Relaxed point defects in AgCO2N3 (Pbcm)

Each is one defect in a periodic cell, named by the atoms that it adds and removes. Nearby atoms may have rearranged, and its site needn't be the most stable one. Unless it was free, the lattice is the bulk crystal's, which may come from another functional.

B in place of one C atom (Ag16BC15N48O32, charge -1), loosely relaxed in r2SCAN:
112
Lattice="0 0 11.33 0 12.3356 0 -11.0716 0 5.665" pbc="T T T"
N -1.358 0.766 1.41
N -2.712 0.971 1.41
Ag -0.229 2.573 1.398
O -2.155 6.459 1.419
O -2.69 8.588 1.417
N -0.581 10.755 1.418
C -1.002 11.844 1.414
C -4.572 0.373 4.241
N -4.926 1.485 4.217
O -2.826 3.784 4.21
N -8.041 4.981 4.227
N -2.552 5 4.247
N -6.706 5.275 4.245
N -6.104 7.671 4.25
Ag -0.09 9.743 4.245
O -7.666 12.116 4.236
O -2.134 12.061 4.239
Ag -5.326 3.577 4.251
N -1.234 5.308 4.276
O -3.418 5.898 4.256
C -6.451 6.557 4.252
C -0.982 6.59 4.294
N -0.605 7.696 4.322
Ag -5.698 9.75 4.278
O -2.678 9.935 4.274
O -8.21 9.989 4.262
N -2.97 11.14 4.259
N -4.308 11.427 4.264
O -8.885 0.193 7.081
O -3.409 0.283 7.077
N -6.713 0.868 7.08
N -1.241 0.939 7.08
N -8.072 1.133 7.08
N -2.579 1.209 7.078
O -8.372 2.328 7.08
O -2.881 2.414 7.078
Ag -5.434 2.616 7.078
N -10.581 4.449 7.104
N -4.912 4.661 7.079
B -10.145 5.64 7.092
C -4.553 5.772 7.079
O -7.628 6.37 7.084
O -2.118 6.446 7.085
N -9.789 7.008 7.084
N -4.298 7.055 7.079
N -8.496 7.28 7.082
N -2.966 7.355 7.083
O -8.158 8.501 7.077
O -2.687 8.566 7.083
Ag -5.783 8.68 7.074
Ag -11.001 8.771 7.082
Ag -0.151 8.809 7.084
N -6.06 10.82 7.079
N -0.6 10.886 7.084
C -6.428 11.93 7.08
C -0.961 11.996 7.082
Ag -10.767 3.68 9.56
C -4.57 0.373 9.915
N -4.924 1.485 9.938
Ag -5.324 3.576 9.907
N -8.038 4.981 9.942
N -2.548 4.996 9.918
N -6.702 5.274 9.921
N -1.228 5.302 9.9
O -8.883 5.891 9.946
O -3.412 5.896 9.901
C -6.448 6.557 9.912
C -0.976 6.584 9.88
N -6.103 7.672 9.913
N -0.603 7.69 9.85
Ag -5.699 9.75 9.874
Ag -0.091 9.739 9.926
O -2.679 9.932 9.89
O -8.21 9.994 9.901
N -2.971 11.138 9.902
N -8.506 11.204 9.92
N -4.308 11.426 9.892
N -9.841 11.481 9.93
O -7.668 12.122 9.931
O -2.134 12.058 9.925
C -10.121 0.429 9.973
N -10.489 1.537 10.029
O -8.319 3.772 9.955
O -2.823 3.78 9.951
O -3.491 0.008 12.743
O -8.977 0.27 12.747
N -6.81 0.928 12.745
N -8.152 1.198 12.747
O -3.065 2.162 12.738
O -8.451 2.402 12.748
Ag -10.978 2.675 12.726
Ag -5.51 2.674 12.743
N -4.958 4.714 12.746
C -10.12 5.831 12.749
C -4.599 5.825 12.745
N -9.84 7.113 12.749
N -4.329 7.104 12.745
N -8.506 7.387 12.749
N -2.98 7.385 12.747
O -8.208 8.596 12.747
Ag -5.677 8.813 12.742
N -6.175 10.874 12.745
C -6.532 11.984 12.745
N -10.494 4.727 12.751
O -7.671 6.466 12.751
C -10.119 0.421 15.528
N -10.487 1.529 15.476
O -8.324 3.771 15.546
O -8.886 5.891 15.554
N -8.505 11.199 15.575
N -9.841 11.473 15.567
Ag -10.776 3.67 15.915

B in place of one C atom (Ag16BC15N48O32, charge +1), loosely relaxed in r2SCAN:
112
Lattice="0 0 11.33 0 12.3356 0 -11.0716 0 5.665" pbc="T T T"
N -1.194 0.857 1.421
N -2.528 1.192 1.415
O -2.754 2.412 1.412
O -2.139 6.409 1.424
O -2.658 8.543 1.419
Ag -0.117 8.754 1.422
N -0.643 10.785 1.407
C -0.958 11.907 1.414
Ag -5.384 3.544 4.234
N -8.089 4.988 4.212
N -6.748 5.258 4.217
C -6.464 6.538 4.221
N -6.101 7.646 4.235
Ag -5.602 9.695 4.207
Ag -0.072 9.695 4.245
N -2.928 11.16 4.248
O -2.108 12.092 4.236
C -4.564 0.364 4.268
N -4.929 1.472 4.286
O -2.843 3.769 4.259
N -2.549 4.977 4.265
N -1.208 5.252 4.277
O -3.38 5.898 4.264
C -0.931 6.532 4.268
N -0.583 7.646 4.269
O -8.182 9.957 4.311
O -2.62 9.957 4.255
N -4.275 11.421 4.253
O -7.653 12.087 4.279
O -8.986 0.208 7.079
O -3.409 0.278 7.08
N -6.862 0.994 7.08
N -1.259 1.002 7.086
N -8.21 1.173 7.078
N -2.618 1.232 7.083
O -8.586 2.372 7.077
O -2.955 2.426 7.083
Ag -11.021 2.586 7.081
Ag -5.537 2.756 7.082
N -10.713 4.538 7.096
N -5.016 4.825 7.08
B -9.797 5.509 7.09
O -8.33 5.705 7.082
C -4.592 5.912 7.081
O -2.092 6.403 7.085
N -9.969 7.027 7.089
N -8.679 7.088 7.079
N -4.234 7.173 7.081
N -2.874 7.361 7.084
O -7.877 7.992 7.07
O -2.528 8.558 7.085
Ag 0 8.922 7.086
Ag -5.276 9.072 7.078
N -6.1 10.973 7.08
N -0.571 10.958 7.072
C -6.513 12.062 7.079
C -0.946 12.064 7.079
Ag -10.947 3.527 9.812
O -8.178 9.955 9.835
C -10.098 0.377 9.871
C -4.567 0.366 9.892
N -10.44 1.494 9.859
N -4.931 1.474 9.873
Ag -5.381 3.549 9.932
O -8.392 3.783 9.922
O -2.842 3.769 9.908
N -2.548 4.977 9.902
N -6.747 5.259 9.946
N -1.207 5.253 9.896
O -3.379 5.898 9.899
C -6.465 6.539 9.944
C -0.931 6.533 9.903
N -6.101 7.647 9.932
N -0.584 7.648 9.902
Ag -5.601 9.694 9.946
Ag -0.078 9.699 9.928
O -2.623 9.958 9.911
N -8.476 11.159 9.862
N -2.931 11.162 9.916
N -9.824 11.433 9.876
N -4.277 11.423 9.907
O -7.652 12.086 9.876
O -2.111 12.093 9.93
N -8.088 4.988 9.952
O -8.916 5.914 9.968
O -8.96 0.248 12.738
O -3.396 0.312 12.744
N -6.798 0.931 12.743
N -8.149 1.187 12.741
O -8.464 2.388 12.74
Ag -5.498 2.666 12.747
Ag -11.062 2.756 12.746
N -4.942 4.684 12.745
C -4.585 5.795 12.746
O -7.649 6.453 12.747
N -9.81 7.139 12.749
N -4.306 7.074 12.746
N -2.961 7.339 12.75
N -8.463 7.388 12.744
O -8.149 8.592 12.738
Ag -5.625 8.821 12.741
N -6.118 10.887 12.746
C -6.496 11.992 12.745
N -10.466 4.753 12.751
C -10.104 5.862 12.75
O -8.916 5.915 15.527
C -10.099 0.377 15.623
N -10.439 1.494 15.649
O -8.394 3.783 15.571
N -8.478 11.162 15.618
N -9.827 11.433 15.602
Ag -10.949 3.527 15.681

B in place of one C atom (Ag16BC15N48O32, atomic moments summing to 0.7 μB), loosely relaxed in r2SCAN:
112
Lattice="0 0 11.33 0 12.3356 0 -11.0716 0 5.665" pbc="T T T"
N -1.323 0.85 1.415
N -2.666 1.115 1.414
Ag -0.024 2.545 1.418
O -2.143 6.412 1.421
O -2.663 8.547 1.419
Ag -0.132 8.784 1.421
N -0.649 10.81 1.414
C -1.033 11.911 1.414
Ag -5.377 3.553 4.231
O -2.856 3.776 4.239
N -8.082 4.985 4.21
N -6.742 5.259 4.223
C -6.462 6.538 4.227
N -6.1 7.647 4.239
Ag -5.652 9.717 4.227
Ag -0.091 9.71 4.243
O -2.123 12.073 4.24
C -4.57 0.366 4.251
N -4.932 1.476 4.254
N -2.563 4.985 4.253
N -1.229 5.266 4.263
O -3.402 5.904 4.261
C -0.956 6.546 4.274
N -0.586 7.653 4.288
O -8.179 9.946 4.313
O -2.653 9.942 4.265
N -2.951 11.148 4.252
N -4.293 11.421 4.252
O -7.649 12.078 4.262
O -8.916 0.272 7.078
O -3.405 0.29 7.078
N -6.76 0.974 7.078
N -1.252 0.99 7.082
N -8.11 1.217 7.078
N -2.598 1.233 7.081
O -8.431 2.414 7.079
O -2.924 2.432 7.082
Ag -5.443 2.723 7.078
N -10.534 4.484 7.104
N -4.98 4.803 7.081
B -9.768 5.586 7.093
O -8.29 5.806 7.082
C -4.562 5.894 7.08
O -2.072 6.404 7.085
N -9.945 7.09 7.089
N -8.663 7.171 7.08
N -4.214 7.157 7.08
N -2.86 7.356 7.083
O -7.874 8.078 7.072
O -2.523 8.555 7.083
Ag -0.015 8.902 7.083
Ag -5.307 9.012 7.077
N -6.075 10.935 7.077
N -0.559 10.95 7.08
C -6.457 12.037 7.078
C -0.946 12.051 7.081
Ag -10.897 3.572 9.799
O -8.177 9.947 9.837
C -10.101 0.369 9.914
C -4.569 0.367 9.905
N -10.469 1.477 9.929
N -4.931 1.477 9.902
Ag -5.376 3.554 9.926
O -8.38 3.782 9.939
O -2.855 3.776 9.925
N -2.56 4.985 9.913
N -6.739 5.26 9.943
N -1.226 5.264 9.915
O -3.398 5.904 9.901
C -6.46 6.54 9.937
C -0.952 6.544 9.902
N -6.099 7.649 9.924
N -0.584 7.652 9.887
Ag -5.652 9.72 9.928
Ag -0.093 9.71 9.927
O -2.652 9.943 9.899
N -2.951 11.148 9.909
N -8.479 11.154 9.874
N -9.818 11.424 9.894
N -4.292 11.422 9.904
O -7.65 12.078 9.896
O -2.122 12.074 9.924
N -8.079 4.987 9.957
O -8.907 5.913 9.977
O -3.488 0.186 12.743
O -8.965 0.26 12.743
N -6.799 0.923 12.743
N -8.144 1.191 12.744
O -2.965 2.32 12.745
O -8.447 2.394 12.746
Ag -5.472 2.642 12.743
Ag -11.001 2.721 12.744
N -4.963 4.694 12.745
C -4.595 5.802 12.746
C -10.099 5.867 12.749
O -7.641 6.46 12.748
N -9.8 7.144 12.747
N -4.309 7.079 12.746
N -2.965 7.341 12.749
N -8.458 7.394 12.745
O -8.143 8.599 12.74
Ag -5.63 8.813 12.742
N -6.135 10.876 12.742
C -6.51 11.982 12.742
N -10.474 4.763 12.751
O -8.91 5.912 15.521
C -10.1 0.366 15.58
N -10.468 1.474 15.569
O -8.384 3.78 15.557
N -8.479 11.154 15.611
N -9.819 11.422 15.596
Ag -10.902 3.566 15.692

F in place of one O atom (Ag16C16FN48O31, charge +1), loosely relaxed in r2SCAN:
112
Lattice="0 0 11.33 0 12.3356 0 -11.0716 0 5.665" pbc="T T T"
N -1.337 0.992 1.424
N -2.687 1.205 1.422
Ag -0.343 2.892 1.417
O -2.125 6.406 1.408
O -2.64 8.542 1.414
Ag -0.17 8.873 1.409
N -0.566 10.973 1.419
C -0.979 12.066 1.422
O -3.41 5.904 4.24
C -0.958 6.521 4.245
N -0.586 7.627 4.232
Ag -5.591 9.671 4.222
O -8.157 9.961 4.249
O -2.644 9.956 4.196
N -2.948 11.157 4.25
Ag -5.389 3.541 4.252
O -8.404 3.751 4.325
O -2.889 3.769 4.256
N -8.111 4.961 4.28
N -2.585 4.977 4.251
N -6.771 5.236 4.265
N -1.244 5.241 4.257
C -6.498 6.517 4.254
N -6.135 7.627 4.254
Ag -0.082 9.685 4.264
N -4.3 11.416 4.288
O -2.135 12.093 4.27
C -4.591 0.354 4.361
N -4.965 1.459 4.448
O -7.668 12.098 4.364
O -3.333 0.238 7.084
F -8.929 0.267 7.086
N -1.144 0.832 7.09
N -6.732 0.968 7.078
N -2.465 1.127 7.089
N -7.939 1.367 7.072
O -2.726 2.35 7.092
O -8.394 2.455 7.057
Ag -5.022 2.603 7.066
N -10.523 4.779 7.074
N -4.932 4.753 7.072
C -10.15 5.884 7.072
C -4.558 5.859 7.074
O -7.693 6.498 7.077
O -2.118 6.535 7.075
N -4.297 7.141 7.076
N -9.858 7.16 7.069
N -8.52 7.425 7.074
N -2.963 7.447 7.077
O -8.209 8.631 7.072
O -2.689 8.657 7.08
Ag -0.097 8.699 7.075
Ag -5.746 8.793 7.078
N -0.524 10.775 7.085
N -6.127 10.898 7.093
C -0.881 11.885 7.087
C -6.496 11.999 7.087
N -4.97 1.46 9.712
C -4.597 0.355 9.806
O -8.408 3.747 9.787
O -7.666 12.096 9.824
C -10.118 0.353 9.903
N -10.48 1.462 9.9
Ag -10.968 3.531 9.945
Ag -5.389 3.542 9.889
O -2.89 3.774 9.905
N -8.113 4.955 9.85
N -2.587 4.982 9.899
N -6.775 5.236 9.874
N -1.245 5.246 9.894
O -8.946 5.874 9.895
O -3.409 5.911 9.9
C -6.5 6.517 9.898
C -0.957 6.525 9.901
N -6.137 7.627 9.91
N -0.586 7.631 9.911
Ag -5.592 9.67 9.938
Ag -0.079 9.691 9.887
O -8.162 9.957 9.896
N -8.481 11.154 9.872
N -2.951 11.159 9.927
N -9.826 11.41 9.901
N -4.303 11.418 9.885
O -2.141 12.097 9.911
O -2.643 9.959 9.976
N -6.759 0.895 12.744
N -8.103 1.15 12.742
O -8.409 2.356 12.728
O -3.014 2.408 12.748
Ag -10.882 2.566 12.741
Ag -5.525 2.675 12.734
N -10.468 4.646 12.739
N -4.975 4.702 12.733
C -10.08 5.747 12.737
C -4.584 5.802 12.735
O -7.628 6.37 12.739
N -9.796 7.024 12.733
N -4.289 7.078 12.738
N -8.455 7.295 12.735
N -2.946 7.337 12.74
O -8.159 8.503 12.731
Ag -5.654 8.773 12.747
O -8.919 0.215 12.754
O -3.481 0.257 12.754
N -6.103 10.844 12.76
C -6.463 11.953 12.753
C -10.119 0.362 15.603
N -10.482 1.471 15.613
Ag -10.966 3.534 15.552
O -8.944 5.88 15.577
N -8.481 11.156 15.623
N -9.825 11.42 15.595

F in place of one O atom (Ag16C16FN48O31, charge -1), loosely relaxed in r2SCAN:
112
Lattice="0 0 11.33 0 12.3356 0 -11.0716 0 5.665" pbc="T T T"
N -1.145 0.865 1.356
N -2.495 1.079 1.362
O -2.151 6.453 1.39
O -2.688 8.58 1.417
N -0.372 10.845 1.358
C -0.798 11.935 1.362
O -7.706 12.077 4.136
C -4.491 0.327 4.166
N -4.872 1.432 4.155
Ag -5.382 3.506 4.208
O -2.885 3.783 4.21
N -8.082 4.919 4.163
N -2.576 4.99 4.219
N -6.746 5.21 4.162
N -1.234 5.241 4.232
O -3.396 5.92 4.22
C -6.476 6.494 4.173
C -0.929 6.516 4.223
N -6.121 7.607 4.183
N -0.531 7.612 4.226
O -2.602 9.884 4.208
N -2.889 11.092 4.188
N -4.219 11.384 4.171
O -2.045 12.009 4.185
Ag -0.046 9.661 4.27
O -8.231 9.957 4.39
Ag -5.652 9.685 4.513
N -6.033 10.995 6.622
C -6.43 12.083 6.797
O -8.899 0.368 6.908
N -8.113 6.951 6.897
O -3.41 0.3 7.04
N -6.728 1.017 6.971
N -2.554 1.199 7.042
N -8.069 1.284 7.008
O -2.814 2.414 7.037
N -10.561 4.783 7.045
C -10.065 5.843 7.028
O -7.607 5.827 6.954
N -9.473 7.02 6.974
N -1.221 0.881 7.05
O -8.373 2.486 7.136
Ag -10.938 2.679 7.065
Ag -5.403 2.744 7.058
N -4.762 4.757 7.11
C -4.589 5.912 7.106
O -2.287 7.006 7.082
N -4.553 7.221 7.106
N -3.297 7.757 7.085
O -3.233 8.991 7.071
N -0.663 10.807 7.111
C -0.987 11.928 7.079
Ag -6.311 8.706 7.219
Ag -0.282 8.742 7.152
Ag -10.217 9.108 7.153
F -8.183 9.641 7.983
N -10.48 1.455 9.769
C -4.618 0.315 9.878
C -10.112 0.35 9.873
N -4.955 1.432 9.893
Ag -10.97 3.511 9.891
Ag -5.428 3.508 9.917
O -2.906 3.779 9.913
N -8.138 4.902 9.947
N -2.603 4.986 9.912
N -1.261 5.251 9.89
O -8.981 5.812 9.934
O -3.428 5.912 9.926
C -0.976 6.53 9.909
N -0.599 7.634 9.905
Ag -5.8 9.691 9.948
O -2.74 9.864 9.938
N -3.03 11.068 9.899
N -4.369 11.364 9.873
O -2.189 11.985 9.887
O -8.42 3.692 9.957
N -6.802 5.199 9.954
C -6.548 6.484 9.97
N -6.21 7.601 9.984
N -9.833 11.42 10.025
O -7.658 12.052 10.006
Ag -0.164 9.7 10.061
N -8.497 11.16 10.219
O -8.23 10.019 10.606
O -3.287 0.125 12.695
O -8.927 0.301 12.727
N -8.083 1.215 12.739
O -2.838 2.277 12.696
O -8.371 2.425 12.729
Ag -10.91 2.576 12.723
Ag -5.35 2.602 12.733
N -10.545 4.671 12.675
N -4.905 4.682 12.715
C -10.18 5.78 12.72
C -4.581 5.806 12.733
N -2.972 7.384 12.738
N -6.75 0.927 12.763
O -7.744 6.408 12.759
N -9.914 7.057 12.787
N -4.331 7.086 12.751
N -6.126 10.868 12.819
C -6.485 11.977 12.791
N -8.57 7.332 12.857
Ag -5.676 8.805 12.881
O -8.274 8.524 13.016
C -10.148 0.37 15.511
N -10.509 1.481 15.471
O -8.372 3.71 15.518
O -8.923 5.832 15.466
Ag -10.962 3.549 15.557
N -8.527 11.156 15.584
N -9.872 11.429 15.568

F in place of one O atom (Ag16C16FN48O31, atomic moments summing to 1 μB), loosely relaxed in r2SCAN:
112
Lattice="0 0 11.33 0 12.3356 0 -11.0716 0 5.665" pbc="T T T"
N -1.144 0.847 1.368
N -2.487 1.123 1.369
O -2.069 6.402 1.414
O -2.557 8.543 1.443
N -0.501 10.792 1.384
C -0.864 11.903 1.38
C -4.512 0.357 4.209
N -4.886 1.463 4.198
Ag -5.375 3.534 4.227
N -8.085 4.952 4.2
N -2.559 4.993 4.238
N -6.745 5.238 4.193
N -1.211 5.246 4.244
O -3.375 5.925 4.223
C -6.481 6.522 4.196
C -0.91 6.52 4.207
N -6.138 7.639 4.206
N -0.518 7.62 4.174
N -2.911 11.12 4.232
N -4.243 11.411 4.221
O -2.065 12.032 4.218
O -7.67 12.054 4.178
O -2.869 3.788 4.251
Ag -0.109 9.7 4.275
O -8.22 9.932 4.316
O -2.626 9.91 4.257
Ag -5.647 9.719 4.425
N -6.113 10.87 6.805
C -6.446 11.989 6.923
O -3.4 0.299 7.045
O -8.876 0.373 6.956
N -6.678 0.942 7.025
N -2.534 1.187 7.047
N -8.013 1.26 7.031
O -2.782 2.405 7.047
N -10.538 4.729 7.039
N -1.204 0.858 7.05
O -8.277 2.474 7.116
Ag -10.847 2.592 7.065
Ag -5.311 2.697 7.078
N -4.827 4.803 7.096
C -10.067 5.795 7.056
O -7.609 5.829 7.068
C -4.767 5.971 7.104
N -8.168 6.924 7.087
N -9.495 6.991 7.078
O -2.547 7.226 7.106
N -4.824 7.282 7.116
N -3.59 7.91 7.12
Ag -0.126 8.782 7.113
Ag -10.604 8.929 7.108
O -3.62 9.142 7.135
N -0.684 10.776 7.084
C -0.987 11.903 7.066
Ag -6.685 8.678 7.203
F -8.503 9.651 7.415
N -10.44 1.456 9.805
C -10.077 0.346 9.862
C -4.58 0.325 9.873
N -4.926 1.44 9.874
Ag -10.975 3.496 9.909
Ag -5.38 3.517 9.934
O -2.882 3.802 9.865
N -2.579 5.008 9.904
N -1.232 5.268 9.898
O -8.948 5.816 9.94
O -3.399 5.935 9.946
O -2.678 9.892 9.931
N -2.972 11.098 9.89
N -9.815 11.403 9.946
N -4.312 11.377 9.876
O -7.629 12.005 9.884
O -2.138 12.019 9.866
O -8.384 3.697 9.987
N -8.104 4.904 9.974
N -6.766 5.206 9.991
C -6.519 6.491 9.991
C -0.937 6.542 9.962
N -6.194 7.613 9.977
N -0.545 7.641 10.014
Ag -5.654 9.668 9.994
Ag -0.153 9.727 9.953
N -8.477 11.108 10.019
O -8.205 9.917 10.224
O -3.319 0.203 12.703
O -8.892 0.255 12.705
N -6.723 0.909 12.737
N -8.062 1.18 12.727
O -2.776 2.332 12.696
O -8.367 2.386 12.74
Ag -10.879 2.556 12.73
Ag -5.344 2.619 12.747
N -10.529 4.672 12.712
N -4.861 4.692 12.744
C -10.153 5.779 12.737
C -6.448 11.963 12.744
C -4.51 5.808 12.757
O -7.704 6.375 12.768
N -9.864 7.055 12.771
N -4.231 7.086 12.773
N -8.511 7.315 12.809
N -2.872 7.35 12.762
N -6.087 10.853 12.751
O -8.196 8.51 12.882
Ag -5.562 8.811 12.868
C -10.112 0.372 15.523
N -10.469 1.484 15.497
Ag -10.974 3.534 15.546
O -8.378 3.746 15.526
O -8.919 5.874 15.544
N -8.505 11.139 15.572
N -9.847 11.426 15.558

F in place of one O atom (Ag16C16FN48O31, charge +1), loosely relaxed in HSE06:
112
Lattice="0 0 11.33 0 12.3356 0 -11.0716 0 5.665" pbc="T T T"
N -1.326 0.938 1.424
N -2.658 1.143 1.426
Ag -0.327 2.867 1.421
O -2.153 6.387 1.409
O -2.684 8.496 1.409
Ag -0.214 8.8 1.404
N -0.563 10.926 1.419
C -0.97 12.012 1.421
O -3.379 5.923 4.24
C -0.959 6.577 4.248
N -0.603 7.681 4.235
Ag -5.613 9.724 4.198
O -8.201 10.019 4.24
O -2.678 10.015 4.194
N -2.98 11.205 4.248
Ag -5.348 3.612 4.253
O -8.359 3.798 4.327
O -2.839 3.816 4.256
N -8.075 4.998 4.282
N -2.547 5.015 4.253
N -6.76 5.289 4.267
N -1.229 5.297 4.262
C -6.499 6.571 4.256
N -6.152 7.678 4.256
Ag -0.118 9.748 4.269
N -4.309 11.469 4.286
O -2.164 12.126 4.266
C -4.594 0.406 4.369
O -7.699 12.132 4.37
N -4.957 1.506 4.462
O -3.292 0.21 7.083
F -8.894 0.274 7.088
N -1.122 0.776 7.089
N -6.739 0.93 7.082
N -2.423 1.084 7.087
N -7.939 1.319 7.079
O -2.679 2.295 7.09
O -8.377 2.408 7.071
Ag -5.013 2.554 7.071
N -10.505 4.726 7.076
N -4.931 4.708 7.071
C -10.147 5.829 7.074
C -4.573 5.812 7.073
O -7.723 6.474 7.076
O -2.16 6.503 7.074
N -9.872 7.108 7.07
N -4.319 7.093 7.074
N -8.555 7.383 7.071
N -3.007 7.401 7.074
O -8.258 8.581 7.067
O -2.728 8.599 7.074
Ag -0.143 8.631 7.07
Ag -5.775 8.718 7.071
N -0.534 10.72 7.083
N -6.151 10.863 7.092
C -0.873 11.828 7.085
C -6.504 11.96 7.087
N -4.962 1.506 9.701
C -4.599 0.406 9.798
O -8.359 3.796 9.798
O -7.696 12.129 9.811
C -10.116 0.411 9.895
N -10.465 1.516 9.884
Ag -5.349 3.613 9.893
O -2.842 3.822 9.915
N -8.076 4.996 9.855
N -2.548 5.021 9.903
N -6.761 5.289 9.876
N -1.229 5.301 9.894
O -8.916 5.895 9.895
O -3.379 5.928 9.903
C -6.501 6.571 9.898
C -0.958 6.582 9.901
N -6.153 7.677 9.909
N -0.603 7.686 9.912
Ag -5.612 9.722 9.949
Ag -0.12 9.753 9.871
O -8.201 10.014 9.894
N -8.513 11.201 9.869
N -2.983 11.206 9.923
N -9.836 11.466 9.896
N -4.312 11.469 9.883
O -2.169 12.129 9.91
Ag -10.908 3.606 9.965
O -2.679 10.016 9.97
N -6.738 0.836 12.747
N -8.061 1.099 12.747
O -8.362 2.295 12.739
Ag -5.502 2.612 12.739
N -10.445 4.587 12.737
N -4.955 4.65 12.734
C -10.078 5.688 12.736
C -4.58 5.747 12.736
O -7.657 6.349 12.738
N -9.809 6.966 12.733
N -4.299 7.024 12.738
N -8.492 7.254 12.733
N -2.98 7.3 12.739
O -8.207 8.453 12.728
Ag -5.704 8.691 12.739
O -8.884 0.184 12.754
O -3.445 0.202 12.757
O -2.997 2.332 12.757
Ag -10.839 2.495 12.752
N -6.11 10.786 12.759
C -6.456 11.893 12.753
Ag -10.909 3.612 15.536
C -10.119 0.416 15.606
N -10.468 1.522 15.624
O -8.915 5.898 15.579
N -8.514 11.205 15.62
N -9.837 11.472 15.593

F in place of one O atom (Ag16C16FN48O31, atomic moments summing to 0.8 μB), relaxed in HSE06:
112
Lattice="0 0 11.33 0 12.3356 0 -11.0716 0 5.665" pbc="T T T"
N -1.231 0.77 1.376
N -2.533 1.088 1.396
O -2.174 6.351 1.405
Ag -0.182 8.63 1.379
N -0.651 10.711 1.391
C -0.988 11.821 1.384
Ag -5.396 3.607 4.157
O -2.856 3.828 4.244
N -2.56 5.024 4.243
N -1.24 5.302 4.248
O -3.389 5.935 4.238
C -6.52 6.583 4.233
C -0.969 6.582 4.246
N -6.175 7.69 4.22
N -0.618 7.687 4.244
Ag -5.734 9.785 4.237
Ag -0.159 9.773 4.18
O -2.733 9.981 4.176
N -3.013 11.177 4.226
O -7.691 12.143 4.212
O -2.176 12.081 4.24
C -4.588 0.416 4.32
O -8.379 3.812 4.343
N -8.096 5.009 4.287
N -6.78 5.301 4.251
O -8.234 10.043 4.338
N -4.332 11.471 4.269
N -4.927 1.525 4.377
F -9.307 0.574 6.874
Ag -5.063 2.57 6.91
N -1.119 0.831 7.022
N -2.418 1.149 7.048
Ag -10.786 2.417 7.006
O -2.772 8.648 7.04
N -0.55 10.772 7.026
N -6.312 10.888 7.04
C -0.882 11.882 7.025
O -3.287 0.275 7.062
O -2.669 2.36 7.054
N -10.443 4.513 7.07
N -4.899 4.731 7.109
C -10.122 5.628 7.073
C -4.587 5.848 7.082
O -7.719 6.331 7.079
O -2.192 6.554 7.068
N -9.881 6.915 7.077
N -4.355 7.137 7.058
N -8.568 7.222 7.082
N -3.043 7.448 7.055
O -8.303 8.426 7.087
Ag -0.177 8.685 7.051
Ag -5.814 8.788 7.087
C -6.57 12.014 7.123
N -6.682 0.991 7.16
N -7.794 1.467 7.626
O -7.998 2.638 7.711
N -6.138 7.705 9.829
N -9.837 11.469 9.843
C -10.099 0.415 9.851
C -4.577 0.436 9.876
N -10.452 1.519 9.869
N -4.929 1.542 9.876
Ag -10.953 3.586 9.886
Ag -5.402 3.622 9.854
O -2.864 3.87 9.891
N -2.567 5.065 9.898
N -1.246 5.339 9.892
O -8.914 5.978 9.944
O -3.392 5.978 9.911
C -6.492 6.601 9.881
C -0.966 6.617 9.896
N -0.604 7.719 9.9
Ag -5.676 9.783 9.94
Ag -0.126 9.799 9.908
O -8.239 9.978 9.883
O -2.701 10.011 9.879
N -8.523 11.176 9.879
N -2.989 11.207 9.874
N -4.31 11.492 9.873
O -7.681 12.078 9.906
O -2.158 12.116 9.871
N -8.094 5.062 10.034
N -6.77 5.326 9.954
O -8.397 3.882 10.189
O -8.859 0.203 12.707
O -3.399 0.208 12.743
N -6.702 0.803 12.742
N -8.017 1.1 12.749
O -2.797 2.293 12.724
Ag -10.777 2.521 12.724
Ag -5.309 2.487 12.69
N -10.458 4.636 12.742
C -10.104 5.74 12.747
N -4.327 6.968 12.739
N -3.01 7.257 12.724
O -2.726 8.454 12.699
N -6.108 10.748 12.711
C -6.449 11.857 12.723
O -8.291 2.3 12.794
N -4.934 4.581 12.795
C -4.589 5.688 12.767
O -7.689 6.408 12.75
N -9.841 7.021 12.754
N -8.528 7.313 12.756
O -8.241 8.51 12.764
Ag -5.701 8.66 12.756
N -10.493 1.552 15.422
C -10.12 0.457 15.506
Ag -10.968 3.621 15.549
O -8.934 5.912 15.59
N -8.525 11.24 15.596
N -9.843 11.517 15.566
